Relaxed surfaces of LaNiC2 (Amm2)

Miller indices refer to the conventional cell with roughly a = 4.0 Å, b = 4.6 Å, c = 6.2 Å. A slab's termination, or an adsorbate's site, needn't be the most stable one. Unless it was free, the lattice is the bulk crystal's, which may come from another functional.

A (111) slab (12 C, 6 La and 6 Ni atoms), relaxed in r2SCAN with the first 8 atoms held:
24
Lattice="3.8068 0 0 1.1052 5.4192 0 0 0 30.3633" pbc="T T F"
C 1.915 1.109 13.214
C 2.723 0.377 14.02
La 3.799 2.967 14.153
Ni 1.903 5.404 14.452
C 1.915 4.08 15.911
C 2.723 3.348 16.717
La 2.694 0.518 16.85
Ni 0.798 2.955 17.149
C 2.996 0.854 8.292
La 1.138 2.559 8.722
C 1.157 5.384 8.73
Ni 2.997 4.933 9.16
C 3.021 3.502 10.504
C 3.855 2.81 11.308
La 3.792 0.009 11.473
Ni 1.903 2.408 11.741
C 0.802 1.623 18.6
C 1.603 0.944 19.465
La 2.663 3.492 19.514
Ni 3.492 0.543 19.885
C 4.598 4.649 21.332
C 1.5 3.694 22.013
Ni 3.4 3.332 22.209
La 1.554 0.943 22.25

A (102) slab (12 C, 6 La and 6 Ni atoms), relaxed in r2SCAN with the first 8 atoms held:
24
Lattice="4.5353 0 0 -2.2677 5.0444 0 0 0 28.7255" pbc="T T F"
Ni 2.268 1.178 12.684
La 0 3.185 13.36
C 0.678 0.473 13.61
C 3.857 0.473 13.61
Ni 2.268 4.369 15.116
La 2.268 1.332 15.792
C -0.678 3.664 16.042
C 0.678 3.664 16.042
La 2.268 1.911 8.367
Ni 2.268 4.95 8.41
C -0.652 4.194 8.685
C 0.652 4.194 8.685
Ni 0 2.881 10.174
La 2.268 4.998 10.988
C 1.593 2.256 11.11
C 2.942 2.256 11.11
Ni 0 2.564 17.598
La 2.268 4.552 18.153
C 1.587 1.884 18.548
C 2.949 1.884 18.548
Ni 2.268 0.664 20.001
La 0 2.66 20.649
C -1.619 4.991 20.733
C 1.619 4.991 20.733

A (100) slab (16 C, 8 La and 8 Ni atoms), relaxed in r2SCAN:
32
Lattice="4.5353 0 0 0 6.1154 0 0 0 31.6884" pbc="T T F"
La 0 6.111 8.148
C 1.6 1.187 9.825
C 2.935 1.187 9.825
Ni 0 2.392 9.828
Ni 2.268 5.369 9.813
C 0.677 4.255 9.891
C 3.858 4.255 9.891
La 2.268 3.058 11.805
La 0 0.001 11.865
C 1.59 1.218 13.838
C 2.946 1.218 13.838
Ni 0 2.38 13.842
C 0.679 4.267 13.832
C 3.857 4.267 13.832
Ni 2.268 5.437 13.84
La 2.268 3.057 15.839
La 0 6.114 15.849
Ni 0 2.38 17.848
Ni 2.268 5.437 17.846
C 1.589 1.209 17.857
C 2.946 1.209 17.857
C 0.678 4.276 17.851
C 3.857 4.276 17.851
La 2.268 3.059 19.823
La 0 0 19.883
C 1.59 1.197 21.798
C 2.945 1.197 21.798
Ni 0 2.311 21.876
C 0.668 4.245 21.863
C 3.868 4.245 21.863
Ni 2.268 5.45 21.861
La 2.268 3.053 23.541

A (211) slab (28 C, 14 La and 14 Ni atoms), relaxed in r2SCAN with the first 20 atoms held:
56
Lattice="7.6136 0 0 -1.5964 8.3173 0 0 0 27.9406" pbc="T T F"
C 0.021 4.65 12.127
C 3.828 4.65 12.127
Ni 1.903 4.139 12.408
Ni 5.71 4.139 12.408
La 1.098 7.057 13.092
La 4.904 7.057 13.092
C 1.915 2.413 13.359
C 5.722 2.413 13.359
C 2.723 1.459 13.884
C 6.529 1.459 13.884
Ni 0.798 0.948 14.165
Ni 4.605 0.948 14.165
La -0.008 3.866 14.849
La 3.799 3.866 14.849
C -0.787 7.54 15.116
C 3.02 7.54 15.116
C 0.021 6.586 15.641
C 3.828 6.586 15.641
Ni 1.903 6.075 15.923
Ni 5.71 6.075 15.923
La 0.014 0.271 8.077
C 2.976 3.731 8.551
C 6.782 3.735 8.56
C 0.018 2.739 8.707
C 3.843 2.775 8.76
Ni 1.891 2.167 8.958
Ni 5.672 2.181 9.001
La 4.929 5.128 9.618
La 1.123 5.186 9.586
C 1.939 0.42 9.813
C 5.705 0.457 9.873
C 4.944 7.803 10.338
C 1.137 7.849 10.403
Ni -0.81 7.312 10.635
Ni 3.028 7.349 10.664
La 3.793 1.941 11.32
La -0.011 1.95 11.378
C -0.785 5.589 11.572
C 3.008 5.603 11.62
La 6.52 0.67 16.542
La 2.688 0.703 16.602
C 1.918 4.378 16.883
C 5.707 4.358 16.89
C 2.713 3.368 17.321
C 6.507 3.449 17.548
Ni 0.837 2.908 17.712
Ni 4.587 2.876 17.705
La -0.041 5.819 18.273
La 3.762 5.78 18.345
C 4.659 1.148 18.534
C 0.827 1.183 18.639
C 5.385 0.107 19.027
C 1.518 0.112 19.08
Ni 5.645 7.966 19.165
Ni 1.805 8.192 19.177
La 6.537 2.309 19.896
